Relaxed surfaces of Ti7O3 (P63)

Miller indices refer to the conventional cell with roughly a = 7.8 Å, c = 4.7 Å. A slab's termination, or an adsorbate's site, needn't be the most stable one. Unless it was free, the lattice is the bulk crystal's, which may come from another functional.

A (21-31) slab (30 O and 70 Ti atoms), relaxed in PBEsol with the first 36 atoms held:
100
Lattice="9.1084 0 0 1.5339 12.1307 0 0 0 25.9649" pbc="T T F"
Ti 4.661 1.415 10.942
Ti 2.322 3.175 10.897
Ti 9.043 4.872 10.913
Ti 6.625 6.639 10.899
Ti 8.572 11.85 10.935
Ti 4.297 8.415 10.961
Ti 1.891 10.074 10.952
O 3.194 6.873 11.837
O 7.492 10.355 11.861
O 5.138 12.051 11.884
Ti 0.113 0.175 12.828
Ti 6.862 1.906 12.764
Ti 4.506 3.63 12.79
Ti 2.078 5.406 12.773
Ti 8.852 7.163 12.83
Ti 6.432 8.813 12.807
Ti 4.014 10.58 12.793
O 9.153 5.099 12.96
O 6.8 6.795 12.982
O 1.989 10.277 13.006
Ti 4.757 6.524 13.14
Ti 9.06 9.988 13.143
Ti 2.792 1.292 13.195
Ti 9.473 3.069 13.178
Ti 7.096 4.764 13.186
Ti 2.37 8.221 13.157
Ti 6.733 11.765 13.204
O 8.393 1.573 14.105
O 6.04 3.269 14.127
O 5.629 10.222 14.081
Ti 4.916 1.798 15.037
Ti 9.298 5.255 15.007
Ti 6.941 6.979 15.034
Ti 4.513 8.755 15.017
Ti 7.333 0.031 15.051
Ti 2.549 3.524 15.072
O 7.439 0.147 7.574
O 1.937 0.124 8.316
O 6.256 3.595 8.291
O 5.844 10.527 8.317
Ti 7.844 10.949 8.337
Ti 8.281 3.927 8.414
Ti 5.868 5.6 8.428
Ti 3.508 7.368 8.359
Ti 3.959 0.426 8.534
Ti 1.631 2.126 8.454
Ti 10.151 9.09 8.501
Ti 10.563 11.992 8.608
Ti 6.67 1.575 8.653
Ti 4.248 3.288 8.717
Ti 8.53 6.685 8.737
Ti 1.897 5.07 8.796
Ti 6.102 8.549 8.755
Ti 3.799 10.237 8.754
O 0.776 3.54 9.592
O 5.053 7.018 9.619
O 2.705 8.731 9.621
Ti 2.066 0.255 10.544
Ti 8.747 2.056 10.492
Ti 6.42 3.818 10.54
Ti 5.95 10.665 10.521
Ti 4.009 5.467 10.567
Ti 1.58 7.24 10.553
Ti 8.322 8.952 10.567
O 6.716 1.754 10.711
O 4.366 3.45 10.748
O 8.669 6.913 10.767
Ti 2.192 10.499 15.086
O 2.887 1.5 15.238
O 2.488 8.436 15.241
O 9.249 10.145 15.238
Ti 0.844 1.209 15.396
Ti 7.636 2.975 15.442
Ti 2.821 6.409 15.449
Ti 9.539 8.112 15.445
Ti 7.21 9.856 15.389
Ti 4.826 11.583 15.41
Ti 5.248 4.63 15.47
O 6.515 1.419 16.309
O 1.72 4.896 16.345
O 8.462 6.603 16.372
Ti 3.03 1.627 17.243
Ti 0.696 3.365 17.213
Ti 7.323 5.151 17.2
Ti 6.897 12.115 17.184
Ti 9.451 10.358 17.291
Ti 4.974 6.818 17.406
Ti 2.608 8.563 17.356
Ti 8.109 1.07 17.49
Ti 5.703 2.802 17.534
Ti 3.344 4.513 17.491
Ti 7.593 8.069 17.48
Ti 0.911 6.249 17.587
Ti 5.188 9.708 17.556
Ti 2.868 11.445 17.649
O 1.005 1.36 17.667
O 5.349 4.803 17.703
O 4.93 11.74 17.652
O 4.259 8.283 18.398
O 1.869 10.041 18.442

A (11-21) slab (24 O and 56 Ti atoms), relaxed in PBEsol with the first 31 atoms held:
80
Lattice="9.1084 0 0 -0.9014 9.0637 0 0 0 26.4817" pbc="T T F"
Ti 6.137 8.744 11.178
Ti 8.751 2.045 11.364
O 6.718 1.701 11.469
Ti 4.661 1.321 11.606
O 5.056 7.065 11.706
O 4.365 3.339 11.911
Ti 6.416 3.733 11.854
Ti 2.322 3.037 11.997
O 2.703 8.703 12.147
Ti 3.997 5.337 12.24
Ti -0.066 4.677 12.433
Ti 1.579 7.053 12.664
O -0.446 6.707 12.796
Ti 6.625 6.393 12.857
Ti -0.788 8.716 13.126
Ti 4.297 8.099 13.356
Ti 6.862 1.346 13.492
Ti 2.792 0.644 13.758
O 3.194 6.387 13.824
Ti 4.506 3.009 13.944
Ti 0.365 2.37 14.181
Ti 2.078 4.734 14.367
O 0.045 4.391 14.472
Ti 7.096 4.011 14.608
O 8.393 0.691 14.709
O 6.8 6.029 14.914
Ti -0.257 6.423 14.857
Ti 4.757 5.727 15
O 6.04 2.329 15.15
Ti 6.432 8.027 15.243
Ti 2.37 7.367 15.436
Ti 8.401 2.823 7.56
Ti 1.031 5.028 7.671
O 7.575 1.041 7.875
Ti 6.222 4.375 7.871
Ti 7.689 6.658 8.132
Ti 3.687 6.115 8.314
O 3.451 8.117 8.327
Ti 5.467 8.593 8.372
O 2.643 4.382 8.642
Ti 1.369 7.715 8.692
O 1.958 0.697 8.792
Ti 9.049 0.353 9.015
Ti 3.975 0.964 8.991
Ti 1.567 2.663 9.206
O 0.249 6.052 9.173
Ti 6.57 1.994 9.421
Ti 8.244 4.38 9.744
Ti 4.162 3.687 9.807
O 6.218 4.004 9.841
Ti 5.849 6.017 10.101
Ti 1.853 5.409 10.361
Ti 3.532 7.718 10.485
O 0.768 3.682 10.83
Ti -0.539 7.04 10.772
Ti 2.087 0.307 10.932
Ti 4.913 0.684 15.677
O 2.881 0.332 15.777
Ti 0.838 0.009 15.867
Ti 2.548 2.352 16.067
Ti 7.64 1.726 16.356
Ti 0.255 4.081 16.497
Ti 5.235 3.32 16.721
O 6.513 0.005 16.827
Ti 6.993 5.794 16.966
Ti 2.809 5.082 17.192
Ti 4.401 7.466 17.29
Ti 0.372 6.692 17.616
O 2.404 7.046 17.604
Ti 2.993 0.025 17.765
O 1.727 3.399 17.766
Ti 7.181 8.408 17.907
Ti 0.722 1.669 18.049
O 8.525 5.011 18.115
O 0.075 8.685 18.094
Ti 5.726 1.097 18.332
Ti 7.334 3.517 18.475
Ti 3.382 2.742 18.615
Ti 5.093 5.071 18.722
O 5.368 3.017 18.905

A (10-11) slab (18 O and 42 Ti atoms), relaxed in PBEsol with the first 24 atoms held:
60
Lattice="7.7963 0 0 3.8982 8.2321 0 0 0 26.0618" pbc="T T F"
O 2.256 1.572 10.986
Ti 8.921 3.277 11.213
O 9.438 5.309 11.251
Ti 9.987 7.298 11.303
O 5.006 0.814 11.516
Ti 3.898 2.559 11.822
Ti 5.027 6.476 11.877
Ti 6.668 1.756 12.298
O 7.262 3.735 12.349
Ti 7.796 5.752 12.466
Ti 1.707 0.934 12.872
Ti 2.773 4.932 12.929
Ti 4.473 0.154 13.391
Ti 5.598 4.116 13.499
O 4.432 5.84 13.752
Ti 8.375 3.364 14.048
Ti 11.116 7.563 13.99
Ti 6.097 6.788 14.506
O 2.791 0.53 14.585
Ti 3.324 2.518 14.614
O 2.256 4.267 14.849
Ti 8.921 5.972 15.076
O 9.438 8.003 15.114
Ti 6.089 1.761 15.166
O 1.51 2.729 7.475
Ti 1.205 0.699 7.58
Ti 9.9 4.591 7.633
O 9.143 6.446 7.67
Ti 4.921 3.891 8.107
Ti 7.853 7.952 8.074
O 7.227 1.062 8.465
Ti 10.646 7.319 8.566
Ti 7.774 3.006 8.708
Ti 2.796 2.214 9.026
Ti 5.543 6.449 9.065
Ti 8.359 5.662 9.505
Ti 5.586 1.419 9.592
O 4.436 3.126 9.915
Ti 3.316 4.846 10.134
Ti 0.622 0.652 10.182
Ti 6.081 4.095 10.648
O 6.698 6.052 10.726
Ti 7.23 8.038 10.744
O 4.987 3.514 15.316
Ti 1.125 0.923 15.717
Ti 3.897 5.267 15.676
Ti 6.631 4.445 16.11
Ti 3.889 0.193 16.335
O 7.221 6.401 16.263
Ti 1.775 3.691 16.784
Ti 10.522 7.647 16.878
Ti 4.533 2.805 17.144
Ti 5.493 6.914 17.245
Ti 7.402 2.158 17.567
O 0.52 0.331 17.725
Ti 8.426 6.091 17.865
Ti 2.234 1.379 18.171
Ti 3.347 5.129 18.336
O 3.096 3.121 18.432
O 10.071 6.613 18.62

A (20-21) slab (24 O and 56 Ti atoms), relaxed in PBEsol with the first 33 atoms held:
80
Lattice="7.7963 0 0 3.8982 11.5893 0 0 0 25.6342" pbc="T T F"
Ti 4.473 0.58 10.844
O 2.256 4.943 10.847
Ti 7.796 9.377 10.849
Ti 3.324 3.216 11.208
Ti 3.898 6.152 11.307
O 7.262 7.437 11.411
O 5.006 4.404 11.599
Ti 10.57 8.759 11.56
Ti 7.217 0.003 11.683
O 2.791 1.332 11.844
Ti 6.089 2.686 11.982
Ti 6.668 5.554 12.023
O 4.432 9.889 12.032
Ti 5.598 8.179 12.368
Ti 6.097 11.034 12.428
O 5.54 0.793 12.596
Ti 1.129 2.102 12.797
Ti 1.707 4.97 12.838
Ti 8.375 7.653 13.137
Ti 8.921 10.454 13.237
Ti 3.898 1.616 13.593
Ti 4.473 4.408 13.588
O 10.053 8.771 13.591
Ti 3.324 7.044 13.952
Ti 3.898 9.98 14.05
O 7.262 11.265 14.155
Ti 6.671 0.997 14.303
O 5.006 8.232 14.343
Ti 7.217 3.831 14.426
O 2.791 5.16 14.588
Ti 6.089 6.514 14.725
O 8.331 2.127 14.776
Ti 6.668 9.382 14.766
Ti 5.476 8.942 7.532
O 2.234 1.128 7.984
Ti 1.086 2.778 7.984
Ti 4.54 11.464 7.969
Ti 8.346 8.378 8.189
Ti 7.898 5.559 8.3
Ti 7.19 11.018 8.54
O 7.201 3.668 8.587
Ti 3.784 2.255 8.727
O 4.992 0.62 8.751
Ti 2.759 4.936 8.88
Ti 3.375 7.774 9.029
O 6.714 9.106 9.108
O 4.434 6.056 9.18
Ti 9.89 10.52 9.249
Ti 6.622 1.763 9.253
Ti 5.582 4.375 9.607
Ti 6.114 7.166 9.629
O 9.46 8.581 9.831
Ti 1.669 1.124 10.135
Ti 5.054 9.814 10.073
Ti 8.378 3.824 10.409
Ti 8.944 6.648 10.516
Ti 1.675 0.414 15.092
Ti 2.212 3.261 15.16
O 5.529 4.613 15.336
Ti 8.896 5.935 15.501
Ti 9.472 8.807 15.544
Ti 8.36 11.567 15.918
Ti 5.063 2.712 16.042
Ti 3.829 5.354 16.321
O 6.16 1.038 16.388
Ti 4.48 8.23 16.394
Ti 11.057 10.859 16.646
Ti 7.853 2.136 16.721
Ti 6.768 4.878 16.884
O 3.383 3.434 17.011
O 1.038 0.384 17.233
Ti 2.683 1.587 17.334
Ti 7.159 7.638 17.259
Ti 6.022 10.267 17.322
O 10.558 8.996 17.413
Ti 1.654 4.277 17.624
O 8.287 5.939 17.66
Ti 9.901 7.148 17.684
Ti 8.738 9.796 17.861
O 5.63 8.536 17.976

A (21-31) slab (30 O and 70 Ti atoms), relaxed in PBEsol with the first 40 atoms held:
100
Lattice="9.1084 0 0 1.5339 12.1307 0 0 0 25.0417" pbc="T T F"
Ti 2.07 0.28 10.547
Ti 8.751 2.057 10.53
Ti 1.579 7.231 10.549
Ti 5.961 10.688 10.52
Ti 6.416 3.814 10.587
Ti 3.997 5.464 10.563
Ti 8.32 8.956 10.585
O 6.718 1.75 10.716
O 4.365 3.446 10.739
O 8.663 6.928 10.762
Ti 4.661 1.415 10.942
Ti 2.322 3.175 10.897
Ti 9.043 4.872 10.913
Ti 6.625 6.639 10.899
Ti 8.572 11.85 10.935
Ti 4.297 8.415 10.961
Ti 1.891 10.074 10.952
O 3.194 6.873 11.837
O 7.492 10.355 11.861
O 5.138 12.051 11.884
Ti 0.113 0.175 12.828
Ti 6.862 1.906 12.764
Ti 4.506 3.63 12.79
Ti 2.078 5.406 12.773
Ti 8.852 7.163 12.83
Ti 6.432 8.813 12.807
Ti 4.014 10.58 12.793
O 9.153 5.099 12.96
O 6.8 6.795 12.982
O 1.989 10.277 13.006
Ti 4.757 6.524 13.14
Ti 9.06 9.988 13.143
Ti 2.792 1.292 13.195
Ti 9.473 3.069 13.178
Ti 7.096 4.764 13.186
Ti 2.37 8.221 13.157
Ti 6.733 11.765 13.204
O 8.393 1.573 14.105
O 6.04 3.269 14.127
O 5.629 10.222 14.081
O 9.339 5.303 7.536
O 7.437 0.167 7.56
O 2.664 3.577 7.562
O 1.946 0.129 8.344
O 6.278 3.58 8.343
O 5.859 10.52 8.321
Ti 7.87 10.942 8.339
Ti 1.729 2.128 8.427
Ti 8.277 3.971 8.391
Ti 3.543 7.404 8.369
Ti 5.899 5.601 8.492
Ti 10.157 9.14 8.52
Ti 3.992 0.408 8.57
Ti 4.232 3.324 8.644
Ti 1.893 5.071 8.589
Ti 10.557 11.988 8.603
Ti 6.668 1.554 8.655
Ti 8.566 6.651 8.703
Ti 6.096 8.56 8.763
Ti 3.81 10.245 8.774
O 0.787 3.541 9.593
O 5.059 7.018 9.642
O 2.707 8.734 9.631
Ti 7.34 0.037 15.048
Ti 4.918 1.797 15.039
Ti 9.303 5.274 15.021
Ti 6.952 6.976 15.037
Ti 4.515 8.753 15.004
Ti 2.539 3.523 15.058
Ti 2.188 10.512 15.065
O 2.888 1.501 15.237
O 2.474 8.449 15.201
O 9.253 10.146 15.221
Ti 0.848 1.214 15.399
Ti 2.799 6.416 15.416
Ti 9.525 8.121 15.44
Ti 7.192 9.871 15.412
Ti 4.815 11.585 15.407
Ti 7.634 2.979 15.456
Ti 5.243 4.626 15.454
O 6.509 1.42 16.319
O 1.719 4.901 16.35
O 8.471 6.622 16.391
Ti 0.702 3.361 17.225
Ti 7.315 5.173 17.218
Ti 5.034 6.837 17.165
Ti 2.677 8.596 17.233
Ti 6.889 12.098 17.178
Ti 3.012 1.634 17.253
Ti 9.361 10.391 17.252
Ti 8.083 1.058 17.545
Ti 5.687 2.818 17.517
Ti 3.344 4.55 17.496
Ti 7.566 8.052 17.545
Ti 5.166 9.728 17.501
Ti 0.942 6.298 17.58
Ti 2.875 11.481 17.553
O 0.984 1.373 17.689
O 5.339 4.83 17.691
O 4.915 11.751 17.653

A (11-21) slab (24 O and 56 Ti atoms), relaxed in PBEsol with the first 33 atoms held:
80
Lattice="9.1084 0 0 -0.9014 9.0637 0 0 0 26.4427" pbc="T T F"
Ti -0.544 7.019 10.985
O 0.759 3.698 11.051
Ti 2.07 0.32 11.171
Ti 6.137 8.744 11.408
Ti 8.751 2.045 11.595
O 6.718 1.701 11.699
Ti 4.661 1.321 11.836
O 5.056 7.065 11.936
O 4.365 3.339 12.141
Ti 6.416 3.733 12.085
Ti 2.322 3.037 12.227
O 2.703 8.703 12.378
Ti 3.997 5.337 12.471
Ti -0.066 4.677 12.663
Ti 1.579 7.053 12.895
O -0.446 6.707 13.026
Ti 6.625 6.393 13.087
Ti -0.788 8.716 13.356
Ti 4.297 8.099 13.586
Ti 6.862 1.346 13.722
Ti 2.792 0.644 13.988
O 3.194 6.387 14.054
Ti 4.506 3.009 14.174
Ti 0.365 2.37 14.411
Ti 2.078 4.734 14.598
O 0.045 4.391 14.702
Ti 7.096 4.011 14.839
O 8.393 0.691 14.939
O 6.8 6.029 15.144
Ti -0.257 6.423 15.088
Ti 4.757 5.727 15.23
O 6.04 2.329 15.38
Ti 6.432 8.027 15.474
Ti 3.561 3.351 7.506
Ti 8.421 2.765 7.742
Ti 1.061 5.029 7.843
O 7.564 1.024 8.097
Ti 6.07 4.448 8.104
Ti 7.725 6.669 8.356
Ti 3.692 6.08 8.485
O 3.427 8.127 8.558
Ti 5.422 8.593 8.602
Ti 1.37 7.697 8.921
O 2.627 4.385 8.956
O 1.915 0.641 9.075
Ti 3.916 1.022 9.149
Ti 9.022 0.337 9.251
Ti 1.548 2.632 9.403
O 0.263 6.026 9.38
Ti 6.542 1.997 9.625
Ti 8.239 4.356 9.922
Ti 4.174 3.712 10.101
O 6.211 4.015 10.064
Ti 5.896 6.045 10.351
Ti 1.857 5.401 10.588
Ti 3.531 7.718 10.707
Ti 2.37 7.351 15.689
Ti 4.912 0.685 15.917
O 2.886 0.316 16.022
Ti -0.055 9.062 16.092
Ti 2.547 2.326 16.328
Ti 7.644 1.728 16.591
Ti 0.21 4.057 16.772
Ti 5.298 3.403 17
O 5.624 9.044 17.019
Ti 6.936 5.766 17.162
Ti 2.745 5.009 17.282
Ti 4.462 7.414 17.529
Ti 0.371 6.634 17.845
O 2.453 6.943 17.869
O 1.716 3.361 18.029
Ti 2.12 9.017 18.002
Ti 7.212 8.42 18.098
Ti 0.734 1.644 18.319
O 0.101 8.649 18.334
O 8.389 4.994 18.381
Ti 5.737 0.98 18.545
Ti 3.446 2.697 18.821
Ti 7.276 3.437 18.753
O 5.395 2.788 19.15

A (20-21) slab (24 O and 56 Ti atoms), relaxed in PBEsol with the first 30 atoms held:
80
Lattice="7.7963 0 0 3.8982 11.5893 0 0 0 25.3763" pbc="T T F"
Ti 3.324 3.216 10.909
Ti 3.898 6.152 11.008
O 7.262 7.437 11.112
O 5.006 4.404 11.3
Ti 10.57 8.759 11.261
Ti 7.217 0.003 11.384
O 2.791 1.332 11.545
Ti 6.089 2.686 11.683
Ti 6.668 5.554 11.724
O 4.432 9.889 11.733
Ti 5.598 8.179 12.069
Ti 6.097 11.034 12.129
O 5.54 0.793 12.297
Ti 1.129 2.102 12.498
Ti 1.707 4.97 12.539
Ti 8.375 7.653 12.838
Ti 8.921 10.454 12.937
Ti 3.898 1.616 13.294
Ti 4.473 4.408 13.289
O 10.053 8.771 13.292
Ti 3.324 7.044 13.653
Ti 3.898 9.98 13.751
O 7.262 11.265 13.856
Ti 6.671 0.997 14.004
O 5.006 8.232 14.044
Ti 7.217 3.831 14.127
O 2.791 5.16 14.289
Ti 6.089 6.514 14.426
O 8.331 2.127 14.477
Ti 6.668 9.382 14.467
O 2.186 1.104 7.705
Ti 1.055 2.761 7.688
Ti 4.427 11.496 7.767
Ti 8.338 8.372 7.95
Ti 7.937 5.559 8.052
O 7.194 3.668 8.304
Ti 7.157 11.033 8.337
Ti 3.742 2.259 8.425
O 4.943 0.624 8.469
Ti 2.763 4.941 8.6
Ti 3.274 7.757 8.734
O 6.674 9.089 8.723
O 4.443 6.111 8.838
Ti 6.586 1.753 8.931
Ti 9.849 10.524 8.976
Ti 5.58 4.393 9.3
Ti 6.116 7.197 9.371
O 9.431 8.572 9.59
Ti 5.019 9.751 9.726
Ti 1.66 1.136 9.853
Ti 8.383 3.807 10.122
Ti 8.938 6.632 10.242
Ti 4.449 0.591 10.565
O 2.259 4.94 10.576
Ti 7.793 9.376 10.566
Ti 1.697 0.415 14.815
Ti 2.203 3.271 14.837
O 5.529 4.615 15.049
Ti 8.886 5.922 15.196
Ti 9.492 8.809 15.265
Ti 8.419 11.482 15.526
Ti 5.046 2.706 15.737
Ti 3.84 5.405 16.003
O 6.185 1.002 16.062
Ti 4.51 8.262 16.086
Ti 11.123 10.869 16.427
Ti 7.86 2.167 16.456
O 3.356 3.492 16.645
Ti 6.765 4.847 16.616
Ti 7.186 7.629 16.901
O 1.121 0.424 16.951
Ti 2.756 1.611 17.023
O 10.616 8.983 17.13
Ti 6.144 10.331 17.144
Ti 1.672 4.284 17.334
O 8.293 5.938 17.35
Ti 9.924 7.133 17.375
O 5.696 8.586 17.644
Ti 8.87 9.848 17.66
Ti 5.267 0.868 17.871

A (12-31) slab (30 O and 70 Ti atoms), relaxed in PBEsol with the first 38 atoms held:
100
Lattice="9.1084 0 0 -1.5339 12.1307 0 0 0 25.8468" pbc="T T F"
O 2.39 0.643 10.888
Ti 6.56 5.346 10.872
Ti 5.82 8.105 10.853
O 3.069 4.376 10.995
Ti 0.357 0.587 11.243
Ti -0.365 3.422 11.171
O 3.782 8.088 11.172
Ti 1.757 8.006 11.533
Ti 0.967 10.794 11.457
O 7.389 7.059 11.679
Ti 4.603 3.276 11.837
Ti 3.881 6.111 11.766
Ti 6.786 1.352 12.137
Ti 6.013 10.696 12.137
O 4.744 1.309 12.448
Ti -0.189 5.945 12.497
Ti -0.961 8.837 12.472
Ti 2.012 4.074 12.736
Ti 2.692 1.308 12.846
O 8.35 0.28 12.955
O -0.045 3.992 13.132
Ti 4.125 8.696 13.115
Ti 3.385 11.454 13.096
O 0.633 7.725 13.239
Ti 6.308 6.771 13.415
O 1.347 11.437 13.415
Ti 7.03 3.937 13.487
Ti 0.066 2.013 13.7
Ti -0.678 11.356 13.777
O 4.953 10.408 13.923
Ti 1.446 9.46 14.009
Ti 2.168 6.625 14.081
Ti 5.112 1.915 14.381
Ti 4.351 4.701 14.381
Ti 7.246 0.056 14.716
O 2.308 4.658 14.692
Ti 6.484 9.294 14.741
Ti -0.423 7.423 14.98
Ti -1.066 8.829 7.601
Ti 1.776 4.009 7.828
Ti 0.897 6.72 7.814
O 8.029 6.793 7.856
Ti 3.733 2.082 8.179
Ti 3.111 11.405 8.217
O 2.601 5.773 8.356
Ti 5.283 9.446 8.352
Ti 6.118 6.795 8.509
O 3.257 9.429 8.497
O 5.448 1.084 8.652
Ti 8.211 4.813 8.688
Ti -0.07 1.945 8.785
O 6.158 4.759 8.806
Ti 0.528 12.127 8.946
Ti 1.244 9.259 9.005
Ti 3.385 7.466 9.205
Ti 4.17 4.669 9.257
Ti 6.293 2.776 9.443
O 0.671 3.719 9.454
Ti 5.412 12.094 9.571
Ti -0.66 7.348 9.931
Ti 7.716 10.149 9.898
Ti 1.48 5.483 10.225
O 5.661 10.13 10.192
Ti 2.225 2.6 10.3
Ti 4.423 0.724 10.507
Ti 3.598 10.082 10.585
O 0.154 9.062 10.74
Ti 0.259 4.646 15.091
O 5.917 3.625 15.179
O 6.628 7.338 15.345
Ti 1.743 12.058 15.331
Ti 2.484 2.693 15.392
O 7.342 11.057 15.513
Ti 3.892 10.147 15.645
O 0.415 2.657 15.679
Ti 4.588 7.25 15.676
Ti 6.759 5.347 15.904
Ti 0.609 0.692 16.135
Ti 7.497 2.541 16.059
O 4.044 1.626 16.229
Ti -0.294 9.873 16.316
Ti 1.928 8.08 16.594
Ti 2.626 5.279 16.662
Ti 4.846 3.436 16.89
Ti 5.587 0.548 17.025
O -0.098 7.981 17.063
Ti 6.204 10.762 17.146
Ti 6.941 7.921 17.245
O 3.449 6.99 17.522
Ti 0.793 3.394 17.563
Ti 0.001 5.992 17.552
Ti 2.694 1.008 17.663
O 6.273 2.3 17.748
Ti 2.219 10.684 17.677
O 4.261 10.754 17.75
Ti 4.305 8.726 17.922
Ti 5.106 5.962 18.027
O 7.124 5.98 18.016
Ti 7.131 3.959 18.276
O 1.466 5.047 18.274

A (12-31) slab (30 O and 70 Ti atoms), relaxed in PBEsol with the first 35 atoms held:
100
Lattice="9.1084 0 0 -1.5339 12.1307 0 0 0 25.6191" pbc="T T F"
O 8.653 1.39 10.872
Ti 3.694 6.02 10.943
Ti 2.972 8.855 10.872
Ti 6.628 1.308 11.233
Ti 5.838 4.096 11.157
O 3.151 0.361 11.379
Ti 7.939 8.709 11.538
Ti 7.217 11.543 11.466
Ti 1.775 3.998 11.837
Ti 1.015 6.784 11.837
O 8.08 6.741 12.148
Ti 3.91 2.139 12.172
Ti 3.148 11.378 12.198
Ti 5.349 9.507 12.437
Ti 6.029 6.741 12.546
O 2.578 5.712 12.656
Ti -0.113 1.997 12.816
Ti 8.255 4.756 12.797
O 3.292 9.425 12.832
O 5.504 1.027 12.939
Ti 2.07 0.073 13.115
O 6.218 4.739 13.116
Ti 1.258 9.369 13.187
Ti 3.402 7.445 13.401
Ti 4.193 4.657 13.477
O 0.715 3.71 13.623
Ti 6.316 2.762 13.71
Ti 5.504 12.058 13.782
Ti -0.66 7.347 14.081
Ti 7.688 10.134 14.081
Ti 2.246 2.596 14.441
Ti 1.474 5.488 14.416
O 5.645 10.091 14.392
Ti 4.447 0.725 14.68
Ti 3.593 10.09 14.79
Ti 5.093 9.451 7.533
Ti 4.171 12.128 7.501
O 2.256 12.03 7.634
Ti 8 4.728 7.929
Ti 7.08 7.527 7.89
Ti 1.022 2.803 8.061
O 5.896 11.21 8.079
Ti 1.921 0.056 8.227
O 8.143 2.742 8.182
O -0.315 6.53 8.37
Ti 2.447 10.175 8.411
Ti 3.266 7.353 8.491
O 0.379 10.172 8.536
Ti 5.428 5.504 8.662
Ti 6.197 2.592 8.759
Ti 8.253 0.775 8.896
Ti 7.501 10.112 8.954
Ti 0.517 8.207 9.177
O 4.023 9.132 9.169
Ti 1.165 5.397 9.288
Ti 4.193 0.66 9.579
Ti 3.462 3.506 9.656
O 1.413 3.438 9.908
Ti 4.808 10.925 9.936
Ti 5.571 8.037 10.01
Ti 7.767 6.153 10.221
Ti 8.465 3.383 10.301
O 4.996 2.365 10.389
Ti 1.581 1.423 10.556
O 5.73 6.078 10.614
Ti 0.8 10.775 10.581
O 6.413 9.816 10.698
O 0.135 9.057 14.878
O 2.387 0.639 15.039
Ti 6.625 5.364 15.043
Ti 5.837 8.117 15.079
O 3.096 4.363 15.222
Ti -0.368 3.424 15.325
O 3.787 8.107 15.325
Ti 0.344 0.558 15.364
Ti 0.988 10.785 15.599
Ti 1.751 7.99 15.673
Ti 3.899 6.137 15.878
O 7.386 7.053 15.936
Ti 4.564 3.163 16.017
Ti 6.784 1.342 16.307
Ti 5.963 10.678 16.379
Ti -0.835 8.794 16.641
Ti -0.187 5.927 16.743
O 4.764 1.282 16.76
Ti 2.688 1.191 16.946
Ti 1.931 4.151 16.887
O 8.314 0.261 17.216
Ti 7.044 3.948 17.342
Ti 4.087 8.751 17.268
Ti 3.358 11.432 17.256
O -0.041 3.983 17.415
Ti 6.01 6.509 17.381
O 0.687 7.61 17.532
Ti 0.063 2 17.608
Ti -0.67 11.363 17.692
O 1.365 11.423 17.736
Ti 2.419 6.69 18.023
Ti 1.43 9.425 17.961
O 4.783 10.446 17.969

A (10-10) slab (12 O and 28 Ti atoms), relaxed in PBEsol:
40
Lattice="4.7097 0 0 0 7.7963 0 0 0 27.8283" pbc="T T F"
O 2.443 0.448 7.645
Ti 1.162 6.851 7.621
Ti 3.449 2.051 8.073
Ti 1.198 4.013 8.417
O 4.695 5.646 8.577
Ti 3.522 7.247 9.068
Ti 1.187 1.195 9.185
O 4.678 2.813 9.486
Ti 3.518 4.515 9.839
Ti 1.192 6.097 10.262
Ti 3.554 1.74 10.859
Ti 1.139 3.34 11.152
O 2.362 4.993 11.527
Ti 3.526 6.649 11.889
Ti 1.177 0.584 12.159
O 2.351 2.262 12.451
Ti 3.601 3.902 12.783
Ti 1.176 5.605 13.118
O 0.008 7.269 13.448
Ti 3.514 1.131 13.735
Ti 1.159 2.767 14.094
O 2.363 4.425 14.38
Ti 3.53 6.089 14.711
Ti 1.247 7.792 15.045
O 4.706 1.637 15.377
Ti 3.532 3.314 15.669
Ti 1.171 5.046 15.939
O 0.007 6.702 16.301
Ti 3.494 0.558 16.676
Ti 1.199 2.158 16.969
Ti 3.547 5.597 17.566
Ti 1.164 7.179 17.989
O 2.323 1.085 18.342
Ti 3.542 2.703 18.643
Ti 1.167 4.447 18.76
O 2.34 6.048 19.251
Ti 3.553 7.681 19.411
Ti 1.094 1.848 19.755
O 0.088 3.45 20.183
Ti 3.516 4.843 20.207
